Relaxed structures from a DFT study of the etch step (*Si)2(*SiH)Si(OH) + H2O(g) + H2O(g) → (*Si)(*SiH)Si(OH)2 + *SiH + H2O(g) (H2O breaking the Si-Si back bond, with a second H2O as the proton's relay) on Si(100)-(2×1), with one OH and one H on each dimer, and every OH on the same side of the row

They can include metastable forms and reference structures, such as a clean host or a free molecule. Learned potentials proposed many of the starting structures, and made any amorphous part.

A slab (H28O6Si56), relaxed in r2SCAN+rVV10 with the first 32 atoms held:
90
Lattice="10.8715 0 0 0 10.8715 0 0 0 27.5" pbc="T T F"
H 0.806 0.806 6.005
H 6.239 0.804 6
H 1.912 1.912 6.005
H 7.35 1.914 6
H 3.524 3.524 6.005
H 8.957 3.522 6
H 4.63 4.63 6.005
H 10.068 4.632 6
H 0.804 6.239 6
H 6.242 6.242 6.005
H 7.348 7.348 6.005
H 1.914 7.35 6
H 3.522 8.957 6
H 8.959 8.959 6.005
H 4.632 10.068 6
H 10.066 10.066 6.005
Si 0 0 6.928
Si 5.436 0 6.928
Si 2.718 2.718 6.928
Si 8.154 2.718 6.928
Si 0 5.436 6.928
Si 5.436 5.436 6.928
Si 2.718 8.154 6.928
Si 8.154 8.154 6.928
Si 4.077 1.359 8.287
Si 9.513 1.359 8.287
Si 1.359 4.077 8.287
Si 6.795 4.077 8.287
Si 4.077 6.795 8.287
Si 9.513 6.795 8.287
Si 1.359 9.513 8.287
Si 6.795 9.513 8.287
Si 8.128 0.025 9.642
Si 5.449 2.705 9.647
Si 10.848 2.741 9.645
Si 8.174 5.414 9.642
Si 2.697 5.456 9.646
Si 0.031 8.122 9.638
Si 5.413 8.177 9.645
Si 2.74 10.851 9.641
Si 1.364 1.363 10.92
Si 4.069 4.081 10.942
Si 6.79 6.79 10.922
Si 9.52 9.505 10.899
Si 6.789 1.368 11.073
Si 9.509 4.079 11.081
Si 1.363 6.788 11.086
Si 4.077 9.517 11.08
Si 8.176 8.141 12.219
Si 0.011 10.851 12.215
Si 2.713 2.711 12.263
Si 5.441 5.437 12.261
Si 5.432 0.014 12.475
Si 8.146 2.719 12.474
Si 0.011 5.418 12.484
Si 2.729 8.149 12.479
Si 9.591 1.274 13.675
Si 6.717 4.138 13.748
Si 9.453 6.857 13.718
Si 6.887 9.45 13.676
Si 1.297 9.578 13.714
Si 4.008 1.433 13.752
Si 1.415 3.984 13.76
Si 4.15 6.73 13.752
Si 2.201 0.5 14.942
Si 7.657 5.943 14.936
Si 5.973 7.68 14.918
Si 10.368 8.662 14.922
Si 8.657 10.38 14.92
Si 0.455 2.179 14.978
Si 4.914 3.236 14.978
Si 3.19 4.951 14.981
H 2.568 0.098 16.337
H 8.028 5.602 16.346
H 10.74 8.293 16.328
H 5.297 2.86 16.371
O 8.135 10.787 16.447
O 10.774 2.439 16.499
O 2.684 5.406 16.49
O 5.556 8.205 16.461
H 2.807 6.364 16.734
H 2.383 8.609 16.709
H 10.783 3.376 16.829
H 10.404 5.618 16.807
H 8.666 0.576 16.908
H 6.163 8.844 16.852
H 1.011 5.182 17.017
H 3.862 8.203 16.958
O 2.936 7.939 17.123
O 0.082 4.959 17.243

A slab (H28O6Si56), relaxed in r2SCAN+rVV10 with the first 32 atoms held:
90
Lattice="10.8715 0 0 0 10.8715 0 0 0 27.5" pbc="T T F"
H 0.806 0.806 6.005
H 6.239 0.804 6
H 1.912 1.912 6.005
H 7.35 1.914 6
H 3.524 3.524 6.005
H 8.957 3.522 6
H 4.63 4.63 6.005
H 10.068 4.632 6
H 0.804 6.239 6
H 6.242 6.242 6.005
H 7.348 7.348 6.005
H 1.914 7.35 6
H 3.522 8.957 6
H 8.959 8.959 6.005
H 4.632 10.068 6
H 10.066 10.066 6.005
Si 0 0 6.928
Si 5.436 0 6.928
Si 2.718 2.718 6.928
Si 8.154 2.718 6.928
Si 0 5.436 6.928
Si 5.436 5.436 6.928
Si 2.718 8.154 6.928
Si 8.154 8.154 6.928
Si 4.077 1.359 8.287
Si 9.513 1.359 8.287
Si 1.359 4.077 8.287
Si 6.795 4.077 8.287
Si 4.077 6.795 8.287
Si 9.513 6.795 8.287
Si 1.359 9.513 8.287
Si 6.795 9.513 8.287
Si 8.132 0.024 9.642
Si 5.454 2.705 9.644
Si 10.847 2.742 9.645
Si 8.174 5.41 9.642
Si 2.694 5.458 9.645
Si 0.029 8.129 9.64
Si 5.415 8.175 9.644
Si 2.735 10.85 9.642
Si 1.356 1.36 10.924
Si 4.073 4.083 10.932
Si 6.793 6.788 10.921
Si 9.518 9.509 10.911
Si 6.798 1.371 11.073
Si 9.514 4.082 11.083
Si 1.355 6.786 11.085
Si 4.072 9.511 11.075
Si 2.723 2.707 12.245
Si 8.199 8.113 12.221
Si 10.867 10.868 12.241
Si 5.434 5.441 12.258
Si 5.439 0.006 12.453
Si 8.152 2.728 12.484
Si 0.004 5.425 12.493
Si 2.72 8.144 12.478
Si 6.887 9.432 13.637
Si 9.569 1.283 13.734
Si 4.026 1.428 13.726
Si 1.431 3.992 13.731
Si 6.721 4.155 13.742
Si 1.284 9.569 13.715
Si 4.14 6.729 13.758
Si 9.458 6.844 13.762
Si 2.233 0.482 14.916
Si 0.513 2.175 14.937
Si 5.964 7.689 14.907
Si 10.367 8.658 14.947
Si 8.629 10.341 14.921
Si 4.932 3.222 14.956
Si 3.207 4.923 14.975
Si 7.642 5.952 14.958
H 2.582 0.114 16.328
O 10.741 5.448 16.259
H 5.306 2.838 16.351
H 0.823 5.409 16.45
H 7.954 5.597 16.371
O 5.55 8.258 16.437
H 10.745 8.344 16.358
O 7.998 10.647 16.438
O 0.005 2.505 16.506
H 10.43 4.555 16.454
O 2.687 5.301 16.5
H 2.832 6.237 16.806
H 2.365 8.434 16.793
H 6.149 8.931 16.784
H 8.537 0.31 17.029
H 3.877 8.13 16.991
H 0.713 2.647 17.143
O 2.976 7.822 17.215

A slab (H28O6Si56), relaxed in r2SCAN+rVV10 with the first 32 atoms held:
90
Lattice="10.8715 0 0 0 10.8715 0 0 0 27.5" pbc="T T F"
H 0.806 0.806 6.005
H 6.239 0.804 6
H 1.912 1.912 6.005
H 7.35 1.914 6
H 3.524 3.524 6.005
H 8.957 3.522 6
H 4.63 4.63 6.005
H 10.068 4.632 6
H 0.804 6.239 6
H 6.242 6.242 6.005
H 7.348 7.348 6.005
H 1.914 7.35 6
H 3.522 8.957 6
H 8.959 8.959 6.005
H 4.632 10.068 6
H 10.066 10.066 6.005
Si 0 0 6.928
Si 5.436 0 6.928
Si 2.718 2.718 6.928
Si 8.154 2.718 6.928
Si 0 5.436 6.928
Si 5.436 5.436 6.928
Si 2.718 8.154 6.928
Si 8.154 8.154 6.928
Si 4.077 1.359 8.287
Si 9.513 1.359 8.287
Si 1.359 4.077 8.287
Si 6.795 4.077 8.287
Si 4.077 6.795 8.287
Si 9.513 6.795 8.287
Si 1.359 9.513 8.287
Si 6.795 9.513 8.287
Si 8.132 0.023 9.643
Si 5.452 2.703 9.645
Si 10.851 2.738 9.644
Si 8.177 5.411 9.641
Si 2.696 5.459 9.646
Si 0.027 8.128 9.64
Si 5.411 8.177 9.643
Si 2.737 10.852 9.644
Si 1.354 1.356 10.928
Si 4.072 4.082 10.934
Si 6.791 6.79 10.914
Si 9.525 9.515 10.911
Si 6.791 1.365 11.073
Si 9.515 4.077 11.079
Si 1.365 6.798 11.085
Si 4.068 9.509 11.078
Si 8.172 8.14 12.212
Si 0.019 10.845 12.25
Si 2.715 2.713 12.25
Si 5.439 5.44 12.254
Si 5.427 0.004 12.462
Si 8.161 2.71 12.473
Si 0.01 5.431 12.477
Si 2.719 8.155 12.495
Si 9.59 1.277 13.709
Si 3.993 1.412 13.732
Si 1.412 3.99 13.745
Si 6.738 4.143 13.724
Si 9.451 6.865 13.714
Si 6.876 9.441 13.667
Si 4.151 6.736 13.752
Si 1.303 9.573 13.764
Si 4.95 3.199 14.929
Si 3.243 4.899 14.92
Si 7.658 5.945 14.93
Si 5.969 7.675 14.924
Si 10.36 8.66 14.94
Si 8.637 10.36 14.92
Si 2.205 0.505 14.972
Si 0.478 2.196 14.986
H 5.291 2.865 16.348
H 8.027 5.595 16.338
O 2.689 8.21 16.309
H 2.597 0.163 16.368
H 10.671 8.274 16.351
O 8.059 10.712 16.445
O 10.863 2.532 16.52
O 2.78 5.307 16.507
H 2.62 7.272 16.533
O 5.54 8.18 16.466
H 3.617 8.414 16.503
H 10.414 5.871 16.668
H 10.775 3.485 16.751
H 6.129 8.841 16.849
H 0.981 5.356 16.928
H 8.617 0.41 16.985
O 0.041 5.161 17.085
H 3.382 5.029 17.204

A slab (H28O6Si56), relaxed in r2SCAN+rVV10 with the first 32 atoms held:
90
Lattice="10.8715 0 0 0 10.8715 0 0 0 27.5" pbc="T T F"
H 0.806 0.806 6.005
H 6.239 0.804 6
H 1.912 1.912 6.005
H 7.35 1.914 6
H 3.524 3.524 6.005
H 8.957 3.522 6
H 4.63 4.63 6.005
H 10.068 4.632 6
H 0.804 6.239 6
H 6.242 6.242 6.005
H 7.348 7.348 6.005
H 1.914 7.35 6
H 3.522 8.957 6
H 8.959 8.959 6.005
H 4.632 10.068 6
H 10.066 10.066 6.005
Si 0 0 6.928
Si 5.436 0 6.928
Si 2.718 2.718 6.928
Si 8.154 2.718 6.928
Si 0 5.436 6.928
Si 5.436 5.436 6.928
Si 2.718 8.154 6.928
Si 8.154 8.154 6.928
Si 4.077 1.359 8.287
Si 9.513 1.359 8.287
Si 1.359 4.077 8.287
Si 6.795 4.077 8.287
Si 4.077 6.795 8.287
Si 9.513 6.795 8.287
Si 1.359 9.513 8.287
Si 6.795 9.513 8.287
Si 8.132 0.025 9.643
Si 5.462 2.706 9.643
Si 10.847 2.74 9.643
Si 8.166 5.409 9.645
Si 2.697 5.461 9.645
Si 0.03 8.137 9.642
Si 5.412 8.174 9.645
Si 2.735 10.841 9.642
Si 1.349 1.346 10.916
Si 4.087 4.091 10.926
Si 6.777 6.781 10.929
Si 9.525 9.523 10.917
Si 6.8 1.37 11.077
Si 9.505 4.073 11.078
Si 1.366 6.803 11.081
Si 4.07 9.503 11.081
Si 2.747 2.684 12.2
Si 8.189 8.12 12.202
Si 10.861 0.01 12.27
Si 5.415 5.45 12.293
Si 5.437 0.001 12.45
Si 8.154 2.719 12.497
Si 0.004 5.432 12.454
Si 2.727 8.144 12.506
Si 1.445 3.979 13.632
Si 6.884 9.423 13.628
Si 4.02 1.42 13.719
Si 6.722 4.148 13.746
Si 9.456 6.85 13.724
Si 1.294 9.588 13.733
Si 9.572 1.3 13.786
Si 4.116 6.719 13.832
Si 2.216 0.521 14.934
Si 0.525 2.258 14.945
Si 4.93 3.211 14.948
Si 7.657 5.946 14.947
Si 5.977 7.691 14.928
Si 10.37 8.654 14.933
Si 8.619 10.326 14.926
Si 3.151 4.857 14.983
H 2.59 0.163 16.337
H 5.294 2.821 16.344
H 10.726 8.293 16.342
H 8.026 5.6 16.353
O 7.954 10.561 16.445
O 0.146 2.784 16.469
O 2.455 5.009 16.464
O 5.644 8.294 16.465
H 6.266 8.984 16.74
H 0.735 3.481 16.792
H 8.475 0.18 17.087
H 3.979 8.629 17.135
H 2.434 8.74 17.145
H 2.986 5.343 17.241
O 3.193 8.567 17.709
H 3.472 6.987 18.325
O 3.686 6.043 18.516
H 4.644 6.009 18.585

A slab (H26O5Si56), relaxed in r2SCAN+rVV10 with the first 32 atoms held:
87
Lattice="10.8715 0 0 0 10.8715 0 0 0 27.5" pbc="T T F"
H 0.806 0.806 6.005
H 6.239 0.804 6
H 1.912 1.912 6.005
H 7.35 1.914 6
H 3.524 3.524 6.005
H 8.957 3.522 6
H 4.63 4.63 6.005
H 10.068 4.632 6
H 0.804 6.239 6
H 6.242 6.242 6.005
H 7.348 7.348 6.005
H 1.914 7.35 6
H 3.522 8.957 6
H 8.959 8.959 6.005
H 4.632 10.068 6
H 10.066 10.066 6.005
Si 0 0 6.928
Si 5.436 0 6.928
Si 2.718 2.718 6.928
Si 8.154 2.718 6.928
Si 0 5.436 6.928
Si 5.436 5.436 6.928
Si 2.718 8.154 6.928
Si 8.154 8.154 6.928
Si 4.077 1.359 8.287
Si 9.513 1.359 8.287
Si 1.359 4.077 8.287
Si 6.795 4.077 8.287
Si 4.077 6.795 8.287
Si 9.513 6.795 8.287
Si 1.359 9.513 8.287
Si 6.795 9.513 8.287
Si 8.131 0.027 9.641
Si 5.462 2.709 9.643
Si 10.853 2.733 9.637
Si 8.144 5.422 9.636
Si 2.7 5.462 9.642
Si 0.036 8.138 9.642
Si 5.411 8.172 9.656
Si 2.744 10.826 9.651
Si 1.36 1.341 10.914
Si 4.094 4.101 10.925
Si 9.529 9.527 10.91
Si 9.475 4.066 11.029
Si 6.763 6.78 10.955
Si 6.795 1.37 11.075
Si 1.375 6.801 11.082
Si 4.071 9.484 11.116
Si 2.75 2.701 12.191
Si 8.182 8.145 12.2
Si 5.414 5.427 12.331
Si 0.01 10.87 12.265
Si 10.817 5.439 12.379
Si 5.426 0.028 12.467
Si 8.169 2.714 12.478
Si 2.736 8.102 12.561
Si 1.338 3.962 13.533
Si 6.92 9.49 13.635
Si 4.013 1.469 13.738
Si 9.468 6.871 13.692
Si 1.311 9.59 13.746
Si 9.598 1.307 13.766
Si 6.772 4.14 13.753
Si 4.183 6.706 13.909
H 2.27 4.889 14.232
Si 2.223 0.531 14.944
Si 0.532 2.263 14.941
Si 7.701 5.965 14.929
Si 6.052 7.737 14.893
Si 10.384 8.655 14.929
Si 8.661 10.354 14.932
Si 5.087 3.123 15.039
Si 3.917 5.102 15.738
H 2.593 0.179 16.348
H 5.635 2.511 16.288
H 8.086 5.638 16.333
H 10.721 8.269 16.333
O 0.166 2.817 16.46
O 2.461 4.834 16.532
O 5.659 8.213 16.46
O 8.025 10.62 16.455
H 0.785 3.513 16.727
H 6.24 8.886 16.835
O 4.88 5.632 16.968
H 5.134 6.569 17.036
H 8.545 0.289 17.058
H 2.57 5.132 17.443

A slab (H26O5Si56), relaxed in r2SCAN+rVV10 with the first 32 atoms held:
87
Lattice="10.8715 0 0 0 10.8715 0 0 0 27.5" pbc="T T F"
H 0.806 0.806 6.005
H 6.239 0.804 6
H 1.912 1.912 6.005
H 7.35 1.914 6
H 3.524 3.524 6.005
H 8.957 3.522 6
H 4.63 4.63 6.005
H 10.068 4.632 6
H 0.804 6.239 6
H 6.242 6.242 6.005
H 7.348 7.348 6.005
H 1.914 7.35 6
H 3.522 8.957 6
H 8.959 8.959 6.005
H 4.632 10.068 6
H 10.066 10.066 6.005
Si 0 0 6.928
Si 5.436 0 6.928
Si 2.718 2.718 6.928
Si 8.154 2.718 6.928
Si 0 5.436 6.928
Si 5.436 5.436 6.928
Si 2.718 8.154 6.928
Si 8.154 8.154 6.928
Si 4.077 1.359 8.287
Si 9.513 1.359 8.287
Si 1.359 4.077 8.287
Si 6.795 4.077 8.287
Si 4.077 6.795 8.287
Si 9.513 6.795 8.287
Si 1.359 9.513 8.287
Si 6.795 9.513 8.287
Si 2.735 0.007 9.636
Si 8.127 0.022 9.643
Si 5.445 2.69 9.643
Si 8.198 5.413 9.65
Si 2.691 5.455 9.642
Si 0.013 8.119 9.643
Si 5.42 8.173 9.638
Si 10.853 2.743 9.654
Si 1.372 1.384 10.947
Si 4.051 4.058 10.923
Si 6.817 6.8 10.915
Si 9.496 9.495 10.915
Si 4.089 9.548 11.037
Si 6.784 1.358 11.077
Si 9.54 4.086 11.112
Si 1.351 6.78 11.081
Si 5.46 5.4 12.181
Si 0.012 10.84 12.198
Si 2.714 2.74 12.322
Si 8.147 8.153 12.279
Si 2.713 8.202 12.385
Si 8.137 2.723 12.462
Si 5.446 10.853 12.487
Si 0.041 5.427 12.558
Si 4.204 6.809 13.526
Si 9.538 1.224 13.63
Si 4.008 1.387 13.741
Si 6.709 4.152 13.727
Si 1.28 9.55 13.697
Si 9.435 6.855 13.755
Si 6.845 9.431 13.796
Si 1.411 3.955 13.895
H 3.292 5.855 14.226
Si 2.183 0.459 14.916
Si 0.394 2.088 14.921
Si 10.364 8.655 14.944
Si 5.032 3.091 15.001
Si 7.625 5.939 14.955
Si 5.879 7.62 14.958
Si 8.661 10.38 14.962
Si 3.042 4.265 15.654
H 2.533 0.091 16.325
H 5.58 2.562 16.293
H 10.767 8.301 16.338
H 7.977 5.549 16.353
O 8.305 0.065 16.48
O 10.648 2.318 16.456
O 3.193 5.696 16.515
O 5.272 7.942 16.462
H 4.554 7.332 16.688
H 8.894 0.767 16.786
O 2.448 3.254 16.878
H 0.45 2.672 17.053
H 3.047 2.567 17.185
H 2.884 5.561 17.418

A slab (H26O5Si56), relaxed in r2SCAN+rVV10 with the first 32 atoms held:
87
Lattice="10.8715 0 0 0 10.8715 0 0 0 27.5" pbc="T T F"
H 0.806 0.806 6.006
H 6.239 0.804 6
H 1.912 1.912 6.006
H 7.35 1.914 6
H 3.524 3.524 6.006
H 8.957 3.522 6
H 4.63 4.63 6.006
H 10.068 4.632 6
H 0.804 6.239 6
H 6.242 6.242 6.006
H 7.348 7.348 6.006
H 1.914 7.35 6
H 3.522 8.957 6
H 8.959 8.959 6.006
H 4.632 10.068 6
H 10.066 10.066 6.006
Si 0 0 6.928
Si 5.436 0 6.928
Si 2.718 2.718 6.928
Si 8.154 2.718 6.928
Si 0 5.436 6.928
Si 5.436 5.436 6.928
Si 2.718 8.154 6.928
Si 8.154 8.154 6.928
Si 4.077 1.359 8.287
Si 9.513 1.359 8.287
Si 1.359 4.077 8.287
Si 6.795 4.077 8.287
Si 4.077 6.795 8.287
Si 9.513 6.795 8.287
Si 1.359 9.513 8.287
Si 6.795 9.513 8.287
Si 2.732 0.011 9.635
Si 8.126 0.023 9.642
Si 5.444 2.693 9.643
Si 2.692 5.453 9.643
Si 0.017 8.116 9.641
Si 5.42 8.172 9.637
Si 10.853 2.743 9.656
Si 8.198 5.411 9.653
Si 4.046 4.053 10.928
Si 6.808 6.792 10.919
Si 9.499 9.495 10.906
Si 1.372 1.388 10.953
Si 4.09 9.553 11.027
Si 6.786 1.363 11.074
Si 9.545 4.086 11.116
Si 1.353 6.776 11.083
Si 5.449 5.392 12.195
Si 0.008 10.841 12.196
Si 2.716 2.736 12.337
Si 8.156 8.144 12.263
Si 2.71 8.215 12.374
Si 8.135 2.727 12.464
Si 5.441 10.862 12.476
Si 0.055 5.416 12.569
Si 4.19 6.822 13.523
Si 9.54 1.23 13.629
Si 6.694 4.137 13.739
Si 9.445 6.852 13.746
Si 1.283 9.559 13.692
Si 4.012 1.382 13.754
Si 6.86 9.444 13.759
Si 1.432 3.955 13.923
H 3.277 5.936 14.303
Si 2.187 0.453 14.931
Si 0.396 2.081 14.927
Si 7.633 5.934 14.938
Si 5.904 7.623 14.902
Si 10.371 8.653 14.934
Si 8.667 10.373 14.945
Si 5.03 3.073 15.032
Si 3.047 4.249 15.729
H 2.527 0.049 16.328
H 5.627 2.526 16.292
H 10.763 8.303 16.333
H 7.962 5.581 16.353
O 5.188 7.854 16.397
O 8.273 0.014 16.473
O 10.627 2.299 16.452
H 3.816 6.304 16.495
O 3.238 5.558 16.701
H 8.847 0.718 16.804
O 2.39 3.182 16.849
H 0.431 2.66 17.045
H 5.719 8.243 17.098
H 2.839 3.215 17.701

A slab (H26O5Si56), relaxed in r2SCAN+rVV10 with the first 32 atoms held:
87
Lattice="10.8715 0 0 0 10.8715 0 0 0 27.5" pbc="T T F"
H 0.806 0.806 6.005
H 6.239 0.804 6
H 1.912 1.912 6.005
H 7.35 1.914 6
H 3.524 3.524 6.005
H 8.957 3.522 6
H 4.63 4.63 6.005
H 10.068 4.632 6
H 0.804 6.239 6
H 6.242 6.242 6.005
H 7.348 7.348 6.005
H 1.914 7.35 6
H 3.522 8.957 6
H 8.959 8.959 6.005
H 4.632 10.068 6
H 10.066 10.066 6.005
Si 0 0 6.928
Si 5.436 0 6.928
Si 2.718 2.718 6.928
Si 8.154 2.718 6.928
Si 0 5.436 6.928
Si 5.436 5.436 6.928
Si 2.718 8.154 6.928
Si 8.154 8.154 6.928
Si 4.077 1.359 8.287
Si 9.513 1.359 8.287
Si 1.359 4.077 8.287
Si 6.795 4.077 8.287
Si 4.077 6.795 8.287
Si 9.513 6.795 8.287
Si 1.359 9.513 8.287
Si 6.795 9.513 8.287
Si 2.728 0.006 9.634
Si 8.127 0.024 9.64
Si 5.441 2.703 9.648
Si 8.198 5.404 9.648
Si 2.692 5.454 9.645
Si 0.026 8.115 9.641
Si 5.419 8.171 9.635
Si 10.852 2.742 9.655
Si 4.055 4.076 10.943
Si 6.81 6.786 10.906
Si 9.511 9.499 10.899
Si 1.367 1.383 10.952
Si 4.08 9.544 11.027
Si 6.785 1.367 11.07
Si 9.541 4.082 11.117
Si 1.358 6.777 11.091
Si 5.444 5.436 12.222
Si 8.175 8.126 12.23
Si 10.868 10.849 12.211
Si 2.719 2.732 12.32
Si 2.721 8.204 12.399
Si 8.128 2.728 12.472
Si 5.439 10.854 12.455
Si 0.049 5.414 12.564
Si 4.18 6.827 13.61
Si 9.511 1.221 13.66
Si 4.014 1.376 13.736
Si 6.693 4.155 13.739
Si 9.434 6.842 13.745
Si 6.849 9.398 13.689
Si 1.268 9.545 13.694
Si 1.415 3.929 13.893
H 3.242 5.857 14.233
Si 2.177 0.451 14.903
Si 0.382 2.082 14.929
Si 10.352 8.645 14.935
Si 8.615 10.331 14.92
Si 5.028 3.072 15.016
Si 7.623 5.941 14.959
Si 5.912 7.658 14.97
Si 3.004 4.186 15.7
H 2.535 0.097 16.318
H 5.611 2.512 16.279
H 10.735 8.303 16.338
H 7.992 5.566 16.357
O 8.11 10.762 16.447
O 10.674 2.339 16.471
O 3.027 5.636 16.483
O 5.462 8.151 16.487
H 8.661 0.55 16.885
O 2.492 3.17 16.946
H 6.008 8.846 16.867
H 2.888 2.293 16.978
H 0.486 2.712 17.046
H 3.088 5.557 17.44
